Relaxed point defects in La2Mo3O12 (C2/c)

Each is one defect in a periodic cell, named by the atoms that it adds and removes. Nearby atoms may have rearranged, and its site needn't be the most stable one. Unless it was free, the lattice is the bulk crystal's, which may come from another functional.

O in place of one La atom (La11Mo18O73, charge +2, atomic moments summing to 0.9 μB), loosely relaxed in r2SCAN:
102
Lattice="0 11.9098 0 3.7726 0 -11.4288 -11.3906 5.9549 0.0007" pbc="T T T"
O -1.066 6.402 -11.182
O -3.664 5.897 -10.972
O -0.946 8.937 -11.011
Mo -2.5 7.483 -10.892
O -5.136 12.494 -10.943
O 2.297 12.186 -10.778
O -4.456 15.158 -10.828
Mo -6.479 13.634 -10.568
Mo 1.059 1.456 -10.478
O 3.419 6.797 -10.457
La 1.093 7.422 -10.369
O -0.531 12.642 -10.441
La -2.82 13.413 -10.384
O -7.987 9.437 -10.192
O -1.207 3.505 -10.149
O 2.478 9.47 -10.057
O -4.944 9.727 -10.059
O -7.272 8.519 -9.617
O -2.828 7.945 -9.263
O 0.452 5.505 -8.965
O -6.294 14.326 -8.975
O 1.313 2.219 -8.924
O -7.326 5.591 -8.78
O -3.297 11.646 -8.811
Mo -0.889 4.449 -8.622
Mo -4.679 10.595 -8.556
Mo 2.789 10.456 -8.526
O -2.253 5.445 -8.236
O 0.587 8.381 -8.169
O -7.299 8.808 -8.216
O -6.112 11.544 -8.22
O 1.373 11.403 -8.089
O -3.095 14.369 -8.141
O -0.475 3.527 -7.126
O -5.411 6.789 -7.133
O -4.331 9.518 -7.127
O -8.161 15.449 -7.036
O -9.082 12.625 -6.868
La -2.923 7.438 -6.797
O -1.466 12.599 -6.772
La 0.836 1.407 -6.668
Mo -6.845 7.626 -6.69
La -6.731 13.393 -6.733
Mo 0.848 7.598 -6.609
Mo -2.943 13.527 -6.603
O -0.597 6.544 -6.275
O -8.132 6.5 -6.194
O -1.341 9.198 -6.17
O -4.389 12.486 -6.211
O -5.128 15.168 -6.206
O -8.824 9.073 -6.112
O -2.616 2.786 -5.321
O -3.351 5.476 -5.346
O -6.326 8.577 -5.342
O 1.199 8.708 -5.276
O -7.106 11.312 -5.242
O 0.488 11.357 -5.145
Mo -4.737 4.369 -4.906
La -0.989 4.558 -4.86
Mo -8.548 10.295 -4.846
Mo -0.967 10.302 -4.834
O -6.201 5.288 -4.651
O 1.364 5.251 -4.665
La -4.738 10.472 -4.731
La -8.585 16.414 -4.654
O -2.443 11.214 -4.575
O 0.314 2.405 -4.339
O -3.358 8.364 -4.349
O -7.13 14.324 -4.317
O -4.494 3.545 -3.353
O -1.385 6.541 -3.386
O -8.314 9.549 -3.273
O -0.758 9.46 -3.304
O -5.356 12.354 -3.238
O -9.244 6.536 -3.129
Mo -2.776 7.448 -2.902
Mo 0.687 1.484 -2.835
Mo -6.669 13.42 -2.823
O -1.495 3.881 -2.559
O -3.993 6.26 -2.491
O -5.166 9.54 -2.458
O -0.618 12.283 -2.511
O -8.009 12.403 -2.374
O -8.616 15.637 -2.321
O -10.648 8.58 -1.417
O -2.434 8.322 -1.342
O -6.144 14.341 -1.338
La -4.496 4.309 -1.088
La -8.631 10.381 -0.988
La -0.965 10.411 -0.983
O -10.976 11.088 -1.007
O -3.388 11.069 -1.038
Mo -0.974 4.104 -0.93
O -7.097 5.403 -0.901
Mo -4.89 10.223 -0.881
O -7.082 8.446 -0.678
Mo -8.749 16.261 -0.686
O -10.088 5.444 -0.495
O -6.283 11.265 -0.454
O -10.489 14.82 -0.503
O -2.523 2.685 -0.395
O -2.196 5.236 -0.335

O in place of one La atom (La11Mo18O73, charge +4, atomic moments summing to 0.8 μB), loosely relaxed in r2SCAN:
102
Lattice="0 11.9098 0 3.7726 0 -11.4288 -11.3906 5.9549 0.0007" pbc="T T T"
O -1.141 6.399 -11.129
O -0.876 9.029 -10.994
O -3.73 6.075 -10.947
O -5.137 12.458 -10.882
Mo -2.338 7.712 -10.827
O 2.323 12.123 -10.794
O -4.453 15.169 -10.783
Mo 1.112 1.429 -10.501
Mo -6.498 13.539 -10.508
La 1.142 7.376 -10.386
O -7.951 12.621 -10.351
O -0.489 12.637 -10.439
La -2.777 13.427 -10.359
O -1.185 3.506 -10.152
O 2.558 9.407 -10.109
O -8.003 9.499 -10.117
O -4.979 9.697 -10.031
O -7.238 8.677 -9.505
O -2.804 8.008 -9.192
O 0.45 5.53 -8.966
O -6.28 14.278 -8.96
O 1.416 2.178 -8.948
O -7.299 5.562 -8.827
O -3.268 11.596 -8.839
Mo -0.892 4.471 -8.632
Mo 2.797 10.432 -8.59
Mo -4.662 10.579 -8.541
O -2.271 5.441 -8.24
O 0.608 8.396 -8.228
O 1.39 11.389 -8.165
O -6.09 11.543 -8.212
O -7.318 8.952 -8.149
O -3.115 14.353 -8.134
O -0.465 3.519 -7.16
O -5.469 6.872 -7.145
O -4.354 9.523 -7.087
O -8.134 15.464 -7.076
O -9.077 12.637 -6.926
La -2.949 7.421 -6.782
O -1.478 12.606 -6.766
La 0.825 1.396 -6.695
Mo 0.851 7.603 -6.667
La -6.727 13.361 -6.677
Mo -6.879 7.679 -6.594
Mo -2.954 13.531 -6.588
O -0.586 6.55 -6.318
O -8.133 6.487 -6.198
O -1.327 9.177 -6.184
O -4.388 12.465 -6.201
O -5.122 15.145 -6.218
O -8.772 9.026 -6.121
O -2.627 2.798 -5.311
O -3.361 5.469 -5.34
O 1.236 8.73 -5.348
O -6.326 8.527 -5.198
O -7.104 11.284 -5.235
O 0.507 11.355 -5.196
Mo -4.739 4.351 -4.91
La -0.988 4.574 -4.904
Mo -0.941 10.296 -4.864
Mo -8.541 10.271 -4.843
O 1.384 5.241 -4.726
O -6.195 5.285 -4.684
La -4.715 10.481 -4.711
La -8.56 16.438 -4.666
O -2.417 11.196 -4.584
O 0.313 2.417 -4.367
O -3.372 8.371 -4.326
O -7.122 14.303 -4.331
O -4.52 3.534 -3.351
O -1.395 6.548 -3.404
O -0.692 9.46 -3.331
O -8.347 9.555 -3.251
O -5.388 12.339 -3.2
O -9.268 6.544 -3.14
Mo 0.662 1.491 -2.86
Mo -2.788 7.435 -2.902
Mo -6.677 13.44 -2.801
O -1.526 3.937 -2.603
O -0.641 12.285 -2.565
O -4.006 6.253 -2.468
O -5.203 9.57 -2.422
O -8.479 15.589 -2.362
O -8.026 12.443 -2.327
O -10.72 8.593 -1.428
O -2.448 8.341 -1.348
O -6.127 14.349 -1.31
La -4.491 4.295 -1.096
La -1.032 10.409 -1.053
O -3.389 11.196 -1.148
Mo -0.978 4.103 -0.986
La -8.665 10.372 -0.993
O -10.982 11.106 -1.016
Mo -4.869 10.33 -0.909
Mo -9.005 15.954 -0.735
O -7.306 5.384 -0.634
O -7.121 8.437 -0.617
O -10.518 14.685 -0.573
O -10.105 17.289 -0.598
O -6.283 11.305 -0.454
O -2.454 2.66 -0.411
O -2.205 5.219 -0.34

O in place of one La atom (La11Mo18O73, charge -2, atomic moments summing to 0.8 μB), loosely relaxed in r2SCAN:
102
Lattice="0 11.9098 0 3.7726 0 -11.4288 -11.3906 5.9549 0.0007" pbc="T T T"
O -1.31 6.438 -11.062
O -0.708 9.226 -10.988
O -4.428 15.172 -11.035
O 3.187 3.145 -10.87
O -5.242 12.384 -10.902
O 2.247 12.356 -10.914
Mo 1.016 1.62 -10.567
Mo -2.898 7.269 -10.634
O -6.907 9.018 -10.633
O -0.542 12.732 -10.535
Mo -6.709 13.398 -10.527
O -4.14 6.121 -10.398
La 0.884 7.477 -10.39
La -2.907 13.429 -10.431
O 3.193 6.563 -10.216
O -1.313 3.513 -10.145
O 2.367 9.47 -10.079
O -4.693 9.746 -9.858
O -2.61 8.051 -9.069
O 1.225 2.326 -8.976
O 0.418 5.475 -9.009
O -6.405 14.268 -9.025
O -7.298 5.42 -8.884
O -3.285 11.813 -8.673
Mo -0.911 4.414 -8.618
Mo 2.779 10.375 -8.538
Mo -4.598 10.653 -8.393
O -2.252 5.415 -8.182
O -6.125 11.502 -8.174
O 0.683 8.352 -8.1
O 1.415 11.41 -8.135
O -3.017 14.406 -8.13
O -6.976 8.438 -7.856
O -0.445 3.528 -7.115
O -4.201 9.599 -6.974
O -8.172 15.385 -7.025
O -5.144 6.61 -6.872
La -2.897 7.424 -6.793
O -9.043 12.541 -6.762
O -1.339 12.57 -6.839
La 1 1.432 -6.726
La -6.687 13.392 -6.724
Mo -2.851 13.443 -6.657
Mo -6.653 7.485 -6.496
Mo 0.901 7.55 -6.541
O -8.17 6.471 -6.157
O -0.544 6.501 -6.231
O -4.365 12.485 -6.231
O -5.133 15.234 -6.198
O -1.248 9.181 -6.145
O -8.918 9.249 -6.001
O -2.543 2.662 -5.351
O -3.224 5.415 -5.275
O -6.25 8.601 -5.168
O 1.244 8.648 -5.206
O -7.066 11.415 -5.201
O 0.512 11.351 -5.159
Mo -4.73 4.448 -4.912
La -0.939 4.491 -4.82
Mo -0.949 10.323 -4.831
Mo -8.534 10.42 -4.758
La -8.538 16.404 -4.671
O -6.196 5.366 -4.606
La -4.782 10.426 -4.638
O -2.436 11.236 -4.643
O 1.347 5.327 -4.454
O 0.359 2.333 -4.447
O -3.258 8.409 -4.331
O -7.101 14.29 -4.338
O -4.483 3.592 -3.394
O -9.156 6.406 -3.253
O -1.435 6.46 -3.312
O -0.735 9.522 -3.278
O -8.182 9.628 -3.241
O -5.371 12.321 -3.181
Mo 0.797 1.413 -2.953
Mo -2.802 7.445 -2.88
Mo -6.719 13.371 -2.829
O -1.451 3.705 -2.577
O -4.146 6.367 -2.58
O -0.565 12.321 -2.479
O -5.145 9.498 -2.366
O -8.059 12.361 -2.381
O -8.755 15.429 -2.411
O -10.276 8.541 -1.692
O -2.443 8.35 -1.36
O -6.183 14.315 -1.379
O -7.006 5.307 -1.315
O -3.337 11.207 -1.213
La -4.78 4.494 -1.108
Mo -1.21 4.32 -0.969
O 0.301 5.16 -1.024
La -0.917 10.449 -0.956
La -8.666 10.267 -0.87
Mo -4.828 10.353 -0.866
Mo -8.507 16.337 -0.909
O -10.009 17.242 -0.684
O -2.456 5.522 -0.591
O -2.804 2.941 -0.418
O -7.198 8.431 -0.445
O -6.314 11.321 -0.434
O -10.833 14.485 -0.428

O in place of one La atom (La11Mo18O73, charge -4, atomic moments summing to 0.8 μB), loosely relaxed in r2SCAN:
102
Lattice="0 11.9098 0 3.7726 0 -11.4288 -11.3906 5.9549 0.0007" pbc="T T T"
O -3.3 5.364 -11.276
O -1.223 6.744 -11.254
O 2.862 3.183 -11.057
O -4.577 14.983 -11.062
Mo -3.021 7.428 -10.94
O -0.312 9.562 -10.906
O 2.172 12.379 -10.906
O -5.21 12.323 -10.83
Mo 0.901 1.653 -10.584
Mo -6.716 13.313 -10.495
La 0.886 7.474 -10.425
La -2.893 13.369 -10.41
O -0.566 12.622 -10.285
O 3.2 6.49 -10.087
O -1.425 3.509 -10.025
O 2.438 9.498 -9.991
O -5.006 9.677 -9.861
O -2.945 7.771 -9.205
O 1.096 2.465 -8.997
O 0.292 5.533 -8.973
O -6.411 14.219 -9.003
O -7.269 5.487 -8.795
O -3.353 11.649 -8.743
Mo -0.964 4.405 -8.534
Mo 2.8 10.43 -8.479
Mo -4.72 10.584 -8.412
O -2.337 5.359 -8.081
O 0.63 8.333 -8.081
O 1.41 11.439 -8.101
O -6.176 11.504 -8.062
O -3.133 14.338 -8.08
O -7.013 8.466 -7.83
O -0.492 3.542 -7.015
O -4.242 9.555 -6.998
O -8.182 15.42 -6.97
O -5.159 6.607 -6.931
La 0.976 1.495 -6.773
La -2.918 7.407 -6.814
O -1.381 12.598 -6.829
O -9.085 12.583 -6.676
La -6.716 13.423 -6.688
Mo -2.894 13.452 -6.58
Mo -6.664 7.472 -6.503
Mo 0.848 7.588 -6.5
O -0.569 6.512 -6.163
O -1.258 9.179 -6.177
O -4.38 12.459 -6.187
O -5.137 15.223 -6.157
O -8.205 6.509 -6.139
O -8.941 9.285 -5.945
O -2.595 2.683 -5.277
O -3.249 5.442 -5.255
O -6.226 8.553 -5.164
O 1.187 8.722 -5.182
O -7.078 11.411 -5.174
O 0.481 11.372 -5.163
Mo -4.754 4.476 -4.889
Mo -0.947 10.312 -4.84
La -0.983 4.485 -4.678
O -6.22 5.424 -4.681
Mo -8.542 10.434 -4.69
O -2.427 11.239 -4.658
La -4.781 10.429 -4.606
La -8.546 16.445 -4.569
O 0.286 2.334 -4.465
O 1.334 5.311 -4.355
O -3.234 8.417 -4.38
O -7.139 14.316 -4.324
O -4.549 3.678 -3.351
O -9.23 6.486 -3.252
O -1.45 6.488 -3.262
O -0.745 9.556 -3.265
O -8.126 9.589 -3.213
O -5.378 12.399 -3.214
Mo 0.734 1.487 -2.929
Mo -2.82 7.495 -2.881
Mo -6.755 13.394 -2.807
O -4.154 6.419 -2.59
O -1.373 3.697 -2.467
O -4.928 9.54 -2.382
O -8.064 12.315 -2.416
O -0.563 12.345 -2.391
O -8.805 15.378 -2.397
O -7.084 5.209 -1.94
O -10.281 8.639 -1.709
O -2.431 8.389 -1.364
O -6.299 14.355 -1.351
O -3.333 11.385 -1.324
La -4.853 4.612 -0.989
Mo -1.049 4.385 -0.851
Mo -4.74 10.45 -0.85
La -0.988 10.489 -0.879
O -10.902 11.209 -0.937
Mo -8.483 16.251 -0.858
La -8.585 10.159 -0.823
O -9.988 17.094 -0.596
O -3.354 2.707 -0.506
O -2.468 5.475 -0.481
O -6.202 11.501 -0.518
O -10.966 14.368 -0.379
O -6.471 8.991 -0.343
O -8.46 7.487 -0.012

O in place of one Mo atom (La12Mo17O73, charge +2), loosely relaxed in r2SCAN:
102
Lattice="0 11.9098 0 3.7726 0 -11.4288 -11.3906 5.9549 0.0007" pbc="T T T"
O -0.594 9.219 -11.073
O 3.21 3.135 -11.034
O -1.357 6.464 -11.024
O 2.474 12.404 -10.977
O -4.33 15.211 -10.962
O -5.177 12.512 -10.808
Mo 1.054 1.588 -10.676
Mo -2.813 7.486 -10.604
La 0.949 7.394 -10.469
Mo -6.642 13.549 -10.531
O -0.43 12.614 -10.364
La -2.797 13.394 -10.358
O -4.3 6.6 -10.282
O 3.289 6.661 -10.318
O -1.347 3.521 -10.152
La -6.622 7.324 -10.228
O 2.43 9.423 -10.133
O -5.276 9.477 -9.922
O 1.337 2.383 -9.126
O -2.492 8.302 -9.087
O 0.488 5.444 -9.035
O -6.436 14.352 -8.975
O -7.195 5.382 -8.925
O -3.518 11.469 -8.912
Mo -0.906 4.467 -8.679
Mo 2.828 10.304 -8.606
Mo -4.825 10.416 -8.448
O -2.23 5.533 -8.302
O 1.488 11.355 -8.256
O 0.832 8.191 -8.137
O -3.221 14.245 -8.103
O -6.211 11.37 -7.974
O -6.767 7.974 -7.867
O -0.564 3.481 -7.21
O -8.185 15.409 -7.056
La 0.798 1.376 -6.957
O -4.298 9.449 -7.019
O -1.448 12.432 -7.036
La -2.77 7.4 -6.816
La -6.619 13.457 -6.687
Mo -2.896 13.351 -6.624
O -4.994 6.501 -6.496
Mo 1.007 7.47 -6.533
O -8.876 12.53 -6.542
O -5.101 15.365 -6.267
O -0.382 6.365 -6.18
Mo -6.689 7.294 -6.244
O -1.246 9.134 -6.238
O -4.39 12.399 -6.209
O -8.421 6.723 -6.085
O -9.101 9.669 -6.044
O -3.104 5.361 -5.369
O -2.497 2.528 -5.313
O 0.452 11.352 -5.349
Mo -4.834 4.787 -5.186
O -6.443 8.638 -5.172
O 1.185 8.654 -5.243
O -8.781 10.258 -4.957
O -6.525 5.593 -4.937
Mo -0.943 10.291 -4.94
La -1.002 4.346 -4.787
La -4.698 10.357 -4.679
O -2.415 11.228 -4.704
La -8.683 16.435 -4.73
O 0.398 2.23 -4.636
O -7.256 14.493 -4.455
O -6.568 11.977 -4.363
O -3.16 8.376 -4.343
O -9.745 10.786 -4.265
O -4.754 4.08 -3.586
O -5.541 12.502 -3.42
O -1.429 6.295 -3.291
O -0.625 9.598 -3.349
O -9.327 6.366 -3.239
Mo 0.791 1.547 -3.017
Mo -2.712 7.41 -2.882
Mo -7.046 13.593 -2.908
O -0.931 3.446 -2.495
O -4.133 6.498 -2.476
O -9.393 9.113 -2.525
O -0.543 12.507 -2.452
O -5.139 9.623 -2.42
O -8.613 15.328 -2.408
O -8.27 12.543 -2.301
O -6.178 14.324 -1.523
O -2.282 8.347 -1.404
O -9.907 8.385 -1.354
O -7.11 5.321 -1.159
O -3.306 11.282 -1.23
La -4.723 4.504 -1.149
La -0.933 10.444 -1.058
O -10.875 11.213 -1.012
Mo -0.918 4.277 -0.906
Mo -4.778 10.396 -0.881
Mo -8.538 16.264 -0.864
La -8.514 10.561 -0.766
O -3.077 2.71 -0.575
O -2.363 5.33 -0.603
O -9.985 5.398 -0.538
O -6.992 8.677 -0.411
O -6.225 11.432 -0.443
O -10.647 14.676 -0.443

O in place of one Mo atom (La12Mo17O73, charge +4, atomic moments summing to 1.7 μB), loosely relaxed in r2SCAN:
102
Lattice="0 11.9098 0 3.7726 0 -11.4288 -11.3906 5.9549 0.0007" pbc="T T T"
O 3.336 3.186 -11.131
O -1.363 6.455 -11.032
O -0.545 9.231 -11.049
O 2.516 12.43 -11.043
O -5.132 12.652 -10.809
O -4.327 15.371 -10.81
Mo 1.077 1.578 -10.721
Mo -2.809 7.479 -10.586
O 3.361 6.725 -10.476
La 0.981 7.405 -10.466
Mo -6.606 13.666 -10.546
O -4.306 6.589 -10.293
O -0.399 12.618 -10.316
O -1.323 3.519 -10.167
O 2.497 9.399 -10.166
La -2.739 13.396 -10.235
La -6.645 7.343 -10.104
O -5.298 9.467 -9.872
O 1.447 2.386 -9.201
O 0.524 5.455 -9.069
O -2.488 8.291 -9.075
O -7.174 5.359 -8.894
O -3.566 11.448 -8.913
O -6.495 14.396 -8.945
Mo -0.881 4.493 -8.71
Mo -8.53 16.214 -8.606
Mo -4.85 10.398 -8.385
O -2.215 5.539 -8.316
O 1.521 11.322 -8.316
O 0.865 8.232 -8.156
O -3.355 14.248 -8.052
O -6.229 11.365 -7.937
O -6.765 8.003 -7.788
O -0.552 3.467 -7.27
La 0.768 1.329 -7.066
O -1.498 12.472 -7.119
O -4.286 9.437 -6.965
O -8.187 15.426 -7.013
La -2.783 7.376 -6.814
La -6.642 13.467 -6.693
O -8.908 12.563 -6.563
Mo -2.939 13.349 -6.599
Mo 0.987 7.511 -6.542
O -5.017 6.514 -6.419
O -1.182 9.034 -6.251
O -0.373 6.357 -6.205
Mo -6.712 7.319 -6.164
O -9.094 9.694 -6.226
O -5.147 15.379 -6.209
O -4.407 12.383 -6.134
O -8.461 6.773 -6.038
O 0.455 11.322 -5.458
O -2.503 2.524 -5.295
O -3.121 5.352 -5.332
O 1.205 8.672 -5.223
Mo -4.863 4.8 -5.141
O -6.455 8.656 -5.091
O -8.75 10.256 -5.136
Mo -0.88 10.222 -4.973
La -0.998 4.343 -4.874
O -6.566 5.611 -4.884
O -2.356 11.157 -4.777
O 0.345 2.186 -4.742
La -8.713 16.504 -4.742
La -4.608 10.301 -4.628
O -6.599 11.792 -4.56
O -9.705 10.706 -4.377
O -7.295 14.394 -4.405
O -3.061 8.32 -4.305
O -4.803 4.097 -3.536
O -6.022 12.31 -3.478
O -0.53 9.622 -3.347
O -1.383 6.165 -3.235
O -9.534 6.388 -3.2
Mo 0.551 1.562 -3.088
Mo -2.639 7.336 -2.854
Mo -7.448 13.885 -2.7
O -0.684 3.335 -2.558
O -0.763 12.464 -2.639
O -9.194 8.971 -2.459
O -4.09 6.484 -2.432
O -5.135 9.621 -2.368
O -8.656 15.341 -2.353
O -8.361 12.475 -2.323
O -6.241 14.267 -1.46
O -2.2 8.308 -1.404
O -9.784 8.363 -1.418
O -7.18 5.313 -1.177
O -3.31 11.303 -1.229
La -4.695 4.491 -1.13
La -0.957 10.449 -1.079
O -10.779 11.234 -1.1
Mo -0.816 4.302 -0.992
Mo -4.769 10.405 -0.842
O -2.284 5.293 -0.66
Mo -8.609 16.356 -0.714
O -3.043 2.7 -0.62
La -8.445 10.597 -0.616
O -10.011 5.538 -0.473
O -10.501 14.851 -0.451
O -6.973 8.695 -0.379
O -6.207 11.454 -0.384

O in place of one Mo atom (La12Mo17O73, charge -2), loosely relaxed in r2SCAN:
102
Lattice="0 11.9098 0 3.7726 0 -11.4288 -11.3906 5.9549 0.0007" pbc="T T T"
O -0.626 9.258 -11.083
O -4.419 15.122 -11.059
O -1.367 6.443 -11.008
O 3.077 3.25 -10.903
O -5.214 12.402 -10.899
O 2.43 12.458 -10.906
Mo 0.97 1.579 -10.621
Mo -2.84 7.433 -10.589
La -2.871 13.346 -10.579
O -0.502 12.546 -10.454
Mo -6.686 13.422 -10.534
La 0.908 7.439 -10.441
La -6.652 7.446 -10.325
O -1.395 3.527 -10.169
O -4.306 6.53 -10.243
O 3.198 6.607 -10.207
O 2.39 9.519 -10.056
O -5.188 9.495 -9.963
O -2.513 8.281 -9.079
O 1.133 2.363 -9.05
O 0.405 5.452 -9.016
O -3.393 11.513 -8.966
O -6.384 14.277 -9.04
O -7.21 5.513 -8.894
Mo -0.96 4.435 -8.659
Mo 2.818 10.434 -8.561
Mo -4.743 10.491 -8.53
O -2.277 5.507 -8.255
O -3.086 14.283 -8.262
O 1.472 11.471 -8.176
O 0.64 8.273 -8.144
O -6.129 11.467 -8.117
O -7.061 8.384 -7.968
O -0.562 3.513 -7.162
O -4.283 9.525 -7.085
O -8.17 15.46 -7.069
O -1.319 12.539 -6.972
O -5.188 6.663 -6.878
La -2.827 7.45 -6.779
O -8.989 12.578 -6.808
La 0.945 1.487 -6.714
Mo -2.813 13.442 -6.74
Mo 0.919 7.51 -6.572
La -6.667 13.405 -6.623
Mo -6.664 7.544 -6.476
O -4.25 12.434 -6.356
O -0.515 6.469 -6.166
O -1.258 9.198 -6.197
O -5.097 15.263 -6.234
O -8.15 6.541 -6.12
O -8.96 9.323 -5.781
O -2.545 2.662 -5.414
O -3.238 5.456 -5.342
O 1.267 8.659 -5.276
O 0.571 11.342 -5.291
O -6.257 8.677 -5.205
Mo -4.713 4.472 -4.936
O 1.335 5.046 -4.85
Mo -0.894 10.355 -4.907
O -8.982 10.193 -4.776
O -6.558 12.039 -4.806
La -1.008 4.368 -4.701
O -2.347 11.304 -4.668
O -6.167 5.406 -4.601
La -4.781 10.584 -4.621
La -8.513 16.404 -4.639
O 0.322 2.266 -4.49
O -3.213 8.372 -4.345
O -7.016 14.499 -4.266
O -4.313 3.664 -3.428
O -1.5 6.336 -3.271
O -9.081 6.512 -3.279
O -0.649 9.589 -3.342
Mo -6.599 13.139 -3.053
O -9.254 9.347 -3.03
Mo -2.826 7.408 -2.88
Mo -10.338 7.64 -2.868
O -5.089 12.172 -2.799
O -4.211 6.408 -2.513
O -8.005 12.304 -2.452
O -1.099 3.537 -2.384
O -5.026 9.49 -2.388
O -9.056 15.627 -2.38
O -0.257 0.602 -2.35
O -6.228 14.259 -1.592
O -2.367 8.33 -1.401
O -7.132 5.32 -1.173
O -3.168 11.215 -1.172
La -4.809 4.418 -1.145
O -9.989 8.257 -1.1
La -0.894 10.494 -1.08
La -8.603 10.374 -1.013
O -10.949 11.274 -0.984
Mo -4.736 10.419 -0.931
Mo -1.009 4.356 -0.817
Mo -8.612 16.331 -0.84
O -3.13 2.715 -0.511
O -2.471 5.392 -0.538
O -7.03 8.548 -0.444
O -6.277 11.281 -0.443
O -10.815 14.553 -0.404
O -10.045 5.385 -0.314

O in place of one Mo atom (La12Mo17O73, charge -4), loosely relaxed in r2SCAN:
102
Lattice="0 11.9098 0 3.7726 0 -11.4288 -11.3906 5.9549 0.0007" pbc="T T T"
O -0.665 9.259 -11.055
O -4.391 15.144 -11.071
O -1.382 6.468 -10.988
O -5.238 12.458 -10.982
O 3.052 3.229 -10.928
O 2.418 12.431 -10.916
Mo 0.922 1.512 -10.673
Mo -2.865 7.455 -10.62
O -0.565 12.485 -10.475
La -2.917 13.287 -10.498
Mo -6.695 13.441 -10.543
La 0.894 7.441 -10.422
O -4.305 6.497 -10.317
La -6.618 7.512 -10.344
O -1.408 3.517 -10.173
O 3.19 6.629 -10.201
O -5.247 9.586 -10.231
O 2.429 9.51 -10.049
O 1.062 2.322 -9.137
O -2.648 8.307 -9.09
O 0.393 5.463 -9.049
O -3.631 11.355 -9.01
O -6.333 14.253 -9.036
O -7.204 5.539 -8.908
Mo -0.966 4.438 -8.668
Mo -8.535 16.384 -8.555
Mo -4.929 10.257 -8.518
O -2.298 5.486 -8.252
O -3.087 14.255 -8.268
O -6.218 8.508 -8.232
O 1.486 11.436 -8.174
O 0.728 8.245 -8.123
O -6.187 11.375 -8.051
O -0.5 3.533 -7.191
O -8.122 15.43 -7.082
O -8.388 8.695 -7.015
O -4.19 9.608 -6.965
O -1.31 12.553 -6.958
La -3.011 7.43 -6.753
La 1.122 1.494 -6.727
O -8.992 12.517 -6.708
Mo -2.775 13.474 -6.703
O -5.284 6.808 -6.64
La -6.631 13.377 -6.597
Mo 0.927 7.48 -6.531
Mo -6.837 7.809 -6.487
O -4.224 12.505 -6.265
O -0.542 6.46 -6.235
O -1.267 9.15 -6.171
O -5.106 15.273 -6.184
O -7.991 6.388 -6.075
O -2.494 2.744 -5.437
O -3.223 5.464 -5.261
O 1.268 8.663 -5.264
O 0.603 11.285 -5.288
O -6.395 8.822 -5.128
Mo -0.858 10.307 -4.901
Mo -4.647 4.416 -4.844
O -6.512 12.039 -4.773
La -0.799 4.467 -4.713
O -2.295 11.285 -4.653
La -8.443 16.42 -4.657
La -4.732 10.59 -4.64
O 0.286 2.198 -4.548
O -9.614 10.367 -4.444
O -6.087 5.271 -4.342
O -3.243 8.377 -4.304
O -6.998 14.476 -4.261
O 1.12 5.632 -4.088
O -4.195 3.564 -3.364
O -9.114 6.575 -3.33
O -0.645 9.549 -3.316
O -1.531 6.353 -3.214
O -9.486 9.562 -3.187
Mo -6.561 13.132 -3.041
Mo 0.958 1.674 -2.912
Mo -2.85 7.42 -2.837
O -5.052 12.156 -2.759
O -1.087 3.513 -2.398
O -4.228 6.42 -2.448
O -5.008 9.48 -2.366
O -7.96 12.319 -2.423
O -0.313 12.469 -2.397
O -9.045 15.632 -2.39
O -6.21 14.257 -1.578
O -2.379 8.341 -1.35
La -4.833 4.383 -1.156
O -7.126 5.33 -1.225
O -9.971 8.301 -1.226
La -0.891 10.484 -1.082
O -3.168 11.206 -1.141
La -8.641 10.41 -1.036
O -10.996 11.282 -0.963
Mo -4.75 10.425 -0.916
Mo -8.602 16.344 -0.856
Mo -1.037 4.338 -0.835
O -3.157 2.657 -0.559
O -2.503 5.363 -0.528
O -7.039 8.536 -0.51
O -10.044 5.398 -0.358
O -6.305 11.264 -0.447
O -10.812 14.586 -0.405
